Relaxed surfaces of CsP3Mg4 (P4/mmm)

Miller indices refer to the conventional cell with roughly a = 4.3 Å, c = 10.4 Å. A slab's termination, or an adsorbate's site, needn't be the most stable one. Unless it was free, the lattice is the bulk crystal's, which may come from another functional.

A (102) slab (4 Cs, 16 Mg and 12 P atoms), relaxed in r2SCAN+rVV10:
32
Lattice="4.3582 0 0 0 13.6122 0 0 0 28.5019" pbc="T T F"
Mg 2.179 2.845 8.583
Mg 0 6.691 8.568
P 2.179 0.411 9.062
P 0 4.023 9.242
P 2.179 7.643 9.188
Cs 0 10.73 9.297
Mg 0 1.307 9.863
Mg 2.179 5.439 10.319
Mg 2.179 13.605 11.553
Mg 0 3.866 11.904
P 2.179 11.235 12.401
P 0 1.223 12.593
Cs 0 8.034 12.597
P 2.179 4.832 12.756
Mg 0 12.201 13.215
Mg 2.179 2.481 13.622
Mg 2.179 10.79 14.88
Mg 0 1.07 15.286
P 2.179 8.439 15.746
Cs 0 5.237 15.905
P 0 12.048 15.909
P 2.179 2.036 16.101
Mg 0 9.405 16.597
Mg 2.179 13.278 16.949
Mg 2.179 7.832 18.183
Mg 0 11.964 18.639
Cs 0 2.541 19.205
P 2.179 5.628 19.313
P 0 9.248 19.26
P 2.179 12.86 19.44
Mg 0 6.58 19.934
Mg 2.179 10.426 19.919

A (001) slab (2 Cs, 8 Mg and 6 P atoms), relaxed in r2SCAN+rVV10:
16
Lattice="6.1634 0 0 0 6.1634 0 0 0 26.8355" pbc="T T F"
Cs 0 0 8.574
P 3.082 0 10.545
P 0 3.082 10.545
Mg 1.559 1.559 11.793
Mg 4.605 1.559 11.793
Mg 1.559 4.605 11.793
Mg 4.605 4.605 11.793
P 0 0 13.399
P 3.082 3.082 13.437
Mg 1.523 1.523 15.042
Mg 4.64 1.523 15.042
Mg 1.523 4.64 15.042
Mg 4.64 4.64 15.042
P 3.082 0 16.29
P 0 3.082 16.29
Cs 3.082 3.082 18.261

A (311) slab (16 Cs, 64 Mg and 48 P atoms), relaxed in r2SCAN+rVV10 with the first 46 atoms held:
128
Lattice="13.7817 0 0 5.5127 21.0918 0 0 0 27.3108" pbc="T T F"
P 8.269 2.872 11.982
P 4.135 13.417 11.982
Mg 6.202 7.423 12.077
Mg 13.093 7.423 12.077
Mg 8.958 17.969 12.077
Mg 15.849 17.969 12.077
Cs 1.378 0.54 12.289
Cs 11.025 11.086 12.289
Mg 6.202 4.204 12.501
Mg 13.093 4.204 12.501
Mg 8.958 14.749 12.501
Mg 15.849 14.749 12.501
P 4.135 8.755 12.596
P 13.782 19.301 12.596
P 11.025 5.903 12.972
P 6.891 16.449 12.972
P 4.135 3.052 13.348
P 13.782 13.598 13.348
Mg 2.067 7.603 13.443
Mg 8.958 7.603 13.443
Mg 4.824 18.149 13.443
Mg 11.714 18.149 13.443
Cs 11.025 0.72 13.655
Cs 6.891 11.266 13.655
Mg 2.067 4.384 13.868
Mg 8.958 4.384 13.868
Mg 4.824 14.93 13.868
Mg 11.714 14.93 13.868
P 13.782 8.935 13.963
P 9.647 19.481 13.963
P 6.891 6.083 14.339
P 16.538 16.629 14.339
P 13.782 3.232 14.714
P 9.647 13.778 14.714
Mg 4.824 7.783 14.81
Mg 11.714 7.783 14.81
Mg 7.58 18.329 14.81
Mg 14.471 18.329 14.81
Cs 6.891 0.901 15.022
Cs 16.538 11.446 15.022
Mg 4.824 4.564 15.234
Mg 11.714 4.564 15.234
Mg 7.58 15.11 15.234
Mg 14.471 15.11 15.234
P 9.647 9.115 15.329
P 5.513 19.661 15.329
Cs 0.964 0.18 8.121
P 3.075 7.727 8.292
P 12.698 18.333 8.334
Mg 3.652 5.313 8.397
Mg 13.275 15.903 8.387
P 9.41 5.446 8.942
P 12.707 13.545 8.931
P 5.268 15.998 8.935
P 2.967 2.956 8.956
Mg 11.915 5.465 9.115
Mg 7.778 15.991 9.119
Mg 14.711 7.244 9.243
Mg 10.577 17.764 9.306
Mg 7.569 7.007 9.528
Mg 17.211 17.547 9.537
Cs 9.629 0.208 9.742
P 12.44 7.929 9.681
Cs 5.679 10.808 9.665
Mg 10.556 14.248 9.725
P 8.274 18.495 9.675
Mg 14.686 3.877 9.829
Mg 7.594 4.098 9.921
Mg 17.227 14.64 9.918
P 12.4 3.132 10.24
P 5.594 5.567 10.336
P 8.243 13.711 10.265
P 15.252 16.14 10.354
Mg 10.223 7.341 10.6
Mg 3.556 7.281 10.675
Cs 14.893 10.919 10.703
Mg 6.083 17.817 10.656
Mg 13.195 17.81 10.696
Cs 5.394 0.364 10.958
Mg 3.554 4.032 11.132
Mg 10.246 4.133 11.076
Mg 13.187 14.592 11.118
Mg 6.101 14.669 11.08
P 17.893 19.285 11.227
P 8.221 8.717 11.255
P 11.058 16.287 11.643
P 15.218 5.734 11.656
P 2.698 6.252 15.655
P 12.371 16.791 15.668
P 9.695 3.27 16.056
P 5.536 13.794 16.084
Mg 7.671 7.853 16.235
Mg 14.362 7.955 16.179
Mg 17.328 18.409 16.231
Mg 10.242 18.487 16.193
Cs 12.522 11.623 16.352
Cs 3.023 1.068 16.608
Mg 14.36 4.706 16.636
Mg 10.234 15.268 16.615
Mg 7.693 4.645 16.711
Mg 17.346 15.261 16.655
P 12.322 6.419 16.975
P 8.177 16.938 16.957
P 15.186 19.368 17.046
P 5.517 8.854 17.071
Mg 10.322 7.889 17.39
Mg 6.202 18.438 17.393
Mg 3.23 8.11 17.482
Cs 12.237 1.179 17.646
P 5.476 4.058 17.63
Cs 8.287 11.778 17.569
P 15.155 14.584 17.636
Mg 12.873 18.831 17.586
Mg 10.347 4.98 17.782
Mg 6.218 15.531 17.774
Mg 12.852 15.315 18.005
Mg 3.205 4.742 18.067
Mg 6.001 6.521 18.196
Mg 15.651 17.088 18.192
P 8.507 6.541 18.369
P 14.949 9.031 18.354
P 18.161 17.08 18.376
P 10.722 19.534 18.379
Mg 14.264 6.674 18.914
Mg 10.154 17.176 18.924
P 14.842 4.259 19.019
P 10.731 14.745 18.977
Cs 3.171 11.806 19.189

A (103) slab (8 Cs, 32 Mg and 24 P atoms), relaxed in r2SCAN+rVV10:
64
Lattice="8.7163 0 0 0 16.741 0 0 0 27.2675" pbc="T T F"
Cs 0 0.368 8.264
P 2.127 3.25 8.674
P 6.589 3.25 8.674
Mg 2.176 5.71 8.711
Mg 6.54 5.71 8.711
Mg 0 9.467 9.484
Mg 4.358 9.455 9.461
Mg 4.358 3.846 9.559
P 0 6.745 9.613
P 4.358 6.727 9.566
Mg 0 3.999 9.716
P 2.185 10.273 10.27
P 6.532 10.273 10.27
Mg 2.182 7.877 10.921
Mg 6.534 7.877 10.921
Mg 2.184 2.251 10.997
Mg 6.532 2.251 10.997
Cs 4.358 13.263 10.992
Cs 0 13.184 11.107
P 2.133 16.49 11.364
P 6.584 16.49 11.364
Mg 4.358 5.959 12.102
P 4.358 3.238 12.248
Mg 0 6.007 12.179
Mg 4.358 0.498 12.269
P 0 3.273 12.321
Mg 0 0.577 12.412
P 2.197 6.761 13.172
P 6.519 6.761 13.172
Mg 2.189 4.269 13.545
Mg 6.528 4.269 13.545
Cs 4.358 9.955 13.604
Cs 0 9.912 13.664
Mg 2.17 15.599 13.723
Mg 6.547 15.599 13.723
P 2.161 13.106 14.095
P 6.555 13.106 14.095
Mg 4.358 2.549 14.856
P 4.358 16.594 14.946
Mg 0 2.628 14.999
P 0 16.629 15.02
Mg 4.358 13.86 15.088
Mg 0 13.908 15.166
P 2.225 3.377 15.904
P 6.491 3.377 15.904
Cs 4.358 6.683 16.16
Mg 2.174 0.876 16.271
Mg 6.542 0.876 16.271
Cs 0 6.604 16.275
Mg 2.176 11.99 16.346
Mg 6.541 11.99 16.346
P 2.173 9.595 16.997
P 6.543 9.595 16.997
Mg 4.358 15.869 17.552
P 0 13.14 17.702
P 4.358 13.122 17.655
Mg 0 16.022 17.708
Mg 0 10.412 17.807
Mg 4.358 10.4 17.784
Mg 2.182 14.157 18.557
Mg 6.534 14.157 18.557
P 2.231 16.617 18.594
P 6.485 16.617 18.594
Cs 4.358 2.758 19.004

A (311) slab (8 Cs, 32 Mg and 24 P atoms), relaxed in r2SCAN+rVV10 with the first 24 atoms held:
64
Lattice="11.3274 0 0 5.0304 12.8309 0 0 0 27.0987" pbc="T T F"
P 6.502 3.372 11.606
P 11.672 8.747 11.982
Mg 4.165 2.068 12.077
Mg 6.68 8.483 12.077
Cs 11.327 1.48 12.289
Mg 7.162 0.893 12.501
Mg 9.678 7.308 12.501
P 4.686 7.045 12.596
P 9.856 12.419 12.972
P 9.995 4.963 13.348
Mg 5.003 4.7 13.443
Mg 7.519 11.115 13.443
Cs 14.681 10.528 13.655
Mg 8.001 3.525 13.868
Mg 10.516 9.94 13.868
P 3.009 3.261 13.963
P 8.179 8.636 14.339
P 8.319 1.18 14.714
Mg 3.327 0.916 14.81
Mg 5.842 7.332 14.81
Cs 13.004 6.744 15.022
Mg 8.839 6.157 15.234
Mg 11.354 12.572 15.234
P 6.362 12.309 15.329
Cs 11.496 0.894 8.195
P 5.239 5.668 8.303
Mg 7.705 5.328 8.401
P 9.663 3.841 8.932
P 9.703 10.733 8.924
Mg 5.573 0.236 9.096
Mg 4.914 3.498 9.276
Mg 7.583 9.587 9.52
P 3.429 1.607 9.66
Mg 8.058 2.251 9.801
Cs 14.658 9.028 9.758
Mg 10.298 8.55 9.92
P 12.938 12.683 10.213
P 8.185 7.234 10.327
Mg 5.859 5.951 10.688
Mg 8.309 12.156 10.669
Cs 12.957 5.156 11.025
Mg 8.898 4.767 11.124
Mg 11.249 11.038 11.076
P 6.211 10.856 11.196
P 6.488 4.809 15.624
P 11.833 10.212 16.033
Mg 4.168 3.455 16.19
Mg 6.843 10.017 16.228
Mg 7.154 2.26 16.624
Mg 9.836 8.851 16.735
Cs 11.426 3.247 16.803
P 4.838 0.969 16.948
P 5.129 8.393 17.022
Mg 7.766 12.494 17.389
Mg 4.773 6.052 17.581
P 9.545 6.57 17.62
Cs 14.712 11.814 17.667
Mg 10.48 11.452 17.77
Mg 8.013 4.737 18.02
Mg 7.438 7.969 18.176
P 3.349 4.294 18.365
P 8.362 10.305 18.36
Mg 5.328 2.894 18.929
P 7.794 2.549 18.981

A (310) slab (8 Cs, 32 Mg and 24 P atoms), relaxed in r2SCAN+rVV10 with the first 20 atoms held:
64
Lattice="10.4555 0 0 0 13.7817 0 0 0 27.4054" pbc="T T F"
Mg 3.604 6.202 12.325
Mg 6.851 6.202 12.325
Mg 3.604 13.093 12.325
Mg 6.851 13.093 12.325
P 2.351 4.135 13.014
P 8.104 4.135 13.014
Cs 0 11.025 13.014
P 5.228 11.025 13.014
Mg 3.604 2.067 13.703
Mg 6.851 2.067 13.703
Mg 3.604 8.958 13.703
Mg 6.851 8.958 13.703
P 2.351 0 14.392
P 8.104 0 14.392
Cs 0 6.891 14.392
P 5.228 6.891 14.392
Mg 3.604 4.824 15.081
Mg 6.851 4.824 15.081
Mg 3.604 11.714 15.081
Mg 6.851 11.714 15.081
Mg 5.23 3.623 8.4
P 2.824 3.045 8.646
P 7.634 3.045 8.648
P 5.225 9.393 8.964
Cs 10.452 10.384 8.957
Mg 5.227 11.893 9.136
Mg 3.472 0.916 9.531
Mg 6.982 0.917 9.534
Mg 3.745 7.566 9.762
Mg 6.704 7.566 9.761
P 2.821 12.39 9.995
P 7.632 12.39 9.995
Cs 0 5.155 10.171
P 5.227 5.604 10.382
Mg 3.612 3.543 10.937
Mg 6.844 3.544 10.936
Mg 3.632 10.212 10.913
Mg 6.821 10.212 10.913
Cs 10.454 1.363 11.595
P 2.226 8.251 11.638
P 8.226 8.25 11.634
P 5.228 1.401 11.675
P 5.227 2.734 15.73
Cs 0.002 2.771 15.811
P 2.23 9.666 15.771
P 8.23 9.666 15.768
Mg 3.611 0.591 16.469
Mg 6.844 0.592 16.469
Mg 3.635 7.704 16.493
Mg 6.823 7.705 16.492
P 5.229 12.313 17.024
Cs 0 12.761 17.234
P 2.824 5.526 17.41
P 7.635 5.526 17.41
Mg 3.752 10.35 17.644
Mg 6.71 10.35 17.644
Mg 3.473 3.217 17.871
Mg 6.984 3.219 17.874
Mg 5.229 6.023 18.27
Cs 0.004 7.532 18.449
P 5.23 8.524 18.441
P 2.822 1.09 18.758
P 7.631 1.089 18.759
Mg 5.226 0.511 19.006

A (213) slab (14 Cs, 56 Mg and 42 P atoms), relaxed in r2SCAN+rVV10:
112
Lattice="12.1369 0 0 3.1299 19.2374 0 0 0 28.4037" pbc="T T F"
Mg 7.81 0.076 8.171
Mg 9.314 9.778 8.209
P 12.814 4.739 8.395
Cs 4.612 11.4 8.456
P 14.367 14.216 8.457
Mg 10.633 5.695 9.016
Mg 12.204 15.277 9.041
P 10.959 8.299 9.15
P 12.613 17.847 9.122
Mg 2.776 16.423 9.342
Mg 1.159 6.874 9.423
Mg 11.419 0.136 9.482
P 6.813 1.751 9.508
Cs 4.481 4.544 9.527
Mg 12.864 9.824 9.534
P 8.247 11.426 9.545
Mg 8.718 3.263 9.814
Mg 10.2 12.907 9.869
P 2.812 8.612 10.169
Cs 6.454 14.818 10.189
P 4.41 18.085 10.227
Mg 0.765 3.749 10.633
P 8.679 5.528 10.722
P 10.221 15.177 10.74
Mg 2.262 13.475 10.803
Mg 8.588 0.526 10.899
Mg 10.056 10.164 10.947
P 10.781 2.078 10.952
P 12.252 11.743 11.017
Mg 10.297 7.283 11.543
Mg 11.882 16.906 11.544
Cs 7.856 18.649 11.591
Cs 6.304 8.745 11.669
Mg 0.883 0.855 11.769
Mg 2.384 10.531 11.806
P 2.68 2.562 11.886
P 4.22 12.211 11.91
Mg 10.227 4.254 12.362
Mg 2.37 7.477 12.435
P 12.364 5.915 12.506
Mg 11.706 13.893 12.458
Mg 3.876 17.065 12.487
P 13.874 15.478 12.586
P 9.78 9.158 13.194
P 11.368 18.79 13.161
Cs 6.263 2.926 13.284
Mg 2.359 4.574 13.342
Mg 10.149 1.259 13.376
Mg 11.667 10.889 13.419
Cs 7.778 12.509 13.382
Mg 3.874 14.18 13.448
P 4.3 6.21 13.575
P 5.81 15.807 13.664
Mg 2.383 1.676 14.22
Mg 11.73 7.884 14.15
P 1.756 9.588 14.202
Mg 13.267 17.499 14.184
P 3.321 19.206 14.202
Mg 3.919 11.291 14.253
P 9.84 3.368 14.739
P 11.35 12.965 14.828
Mg 11.775 4.995 14.956
Cs 7.872 6.666 15.022
Mg 3.982 8.287 14.985
Mg 5.5 17.916 15.027
Mg 13.291 14.601 15.062
Cs 9.387 16.249 15.119
P 4.281 0.385 15.243
P 5.87 10.017 15.21
P 1.775 3.697 15.818
Mg 11.773 2.11 15.916
Mg 3.944 5.282 15.945
P 3.285 13.26 15.897
Mg 13.28 11.698 15.969
Mg 5.422 14.921 16.041
P 11.429 6.964 16.494
P 12.969 16.613 16.518
Mg 13.266 8.644 16.598
Mg 14.767 18.32 16.634
Cs 9.346 10.43 16.735
Cs 7.794 0.526 16.813
Mg 3.767 2.269 16.86
Mg 5.353 11.892 16.86
P 3.397 7.432 17.387
Mg 5.594 9.011 17.456
P 4.868 17.097 17.452
Mg 7.062 18.649 17.505
Mg 1.25 5.7 17.6
P 5.428 3.998 17.663
P 6.971 13.647 17.681
Mg 2.747 15.427 17.77
P 11.239 1.09 18.176
Cs 9.196 4.357 18.215
P 12.838 10.563 18.235
Mg 5.449 6.268 18.534
Mg 6.932 15.913 18.59
P 7.403 7.75 18.859
Mg 2.786 9.351 18.869
Cs 11.168 14.632 18.877
P 8.836 17.424 18.895
Mg 4.231 19.039 18.922
Mg 2.354 12.301 18.98
Mg 0.736 2.753 19.062
P 3.037 1.328 19.282
P 4.691 10.876 19.254
Mg 3.446 3.898 19.363
Mg 5.017 13.48 19.387
P 1.282 4.959 19.947
Cs 11.038 7.775 19.947
P 2.836 14.436 20.009
Mg 6.336 9.397 20.195
Mg 7.839 19.099 20.232

A (111) slab (8 Cs, 32 Mg and 24 P atoms), relaxed in r2SCAN+rVV10:
64
Lattice="11.3274 0 0 -3.3536 11.8618 0 0 0 28.2039" pbc="T T F"
Cs 1.183 0.325 7.873
P 2.353 3.752 8.559
P 0.628 9.901 8.555
Mg 4.834 3.19 8.85
Mg 4.008 5.691 8.811
Mg 3.049 9.114 8.806
Mg 2.443 11.679 8.846
P 6.207 5.019 9.972
P 4.588 10.844 9.953
P 2.964 7.247 10.247
P 4.839 1.365 10.335
Mg 1.516 5.236 10.483
Mg 0.676 8.196 10.477
Mg 2.591 2.367 10.717
Mg 0.1 11.197 10.72
Cs 9.486 2.817 11.047
Cs 7.824 8.477 11.042
P 1.296 0.362 11.672
Mg 4.65 6.117 11.706
P -0.485 6.271 11.705
Mg 3.822 9.087 11.706
Mg 6.493 0.194 11.754
Mg 5.622 3.236 11.754
P 3.16 4.091 12.73
P 1.496 10.036 12.736
Mg 0.818 5.036 13.549
Mg -0.009 7.999 13.548
P 6.783 1.919 13.62
Mg 1.653 2.069 13.58
P 5.048 7.832 13.561
Mg -0.854 10.971 13.581
Cs 6.335 11.349 14
Cs 7.935 5.495 14.204
Mg 4.644 2.913 14.623
P -0.486 3.064 14.584
Mg 3.798 5.874 14.622
P -2.105 9.013 14.643
Mg 2.953 8.845 14.656
Mg 2.126 11.808 14.654
P 3.137 0.891 15.474
P 1.447 6.809 15.468
Mg 0.676 1.746 16.45
P 5.001 4.621 16.531
Mg -0.196 4.789 16.45
Mg -0.879 7.757 16.498
P 3.429 10.574 16.499
Mg -1.707 10.728 16.498
Cs 8.138 2.166 17.157
Cs 6.447 8.368 17.162
Mg 3.706 2.616 17.487
Mg 2.844 5.648 17.484
Mg 2.267 8.648 17.727
Mg 1.428 11.609 17.721
P 1.458 3.617 17.869
P -0.02 9.597 17.957
P -3.264 11.826 18.232
P -1.644 6.001 18.251
Mg 1.463 1.792 19.354
Mg 0.5 5.166 19.357
Mg -0.106 7.731 19.398
Mg -1.065 11.153 19.393
P 3.944 1.231 19.644
P 2.316 6.944 19.649
Cs 5.114 4.658 20.331
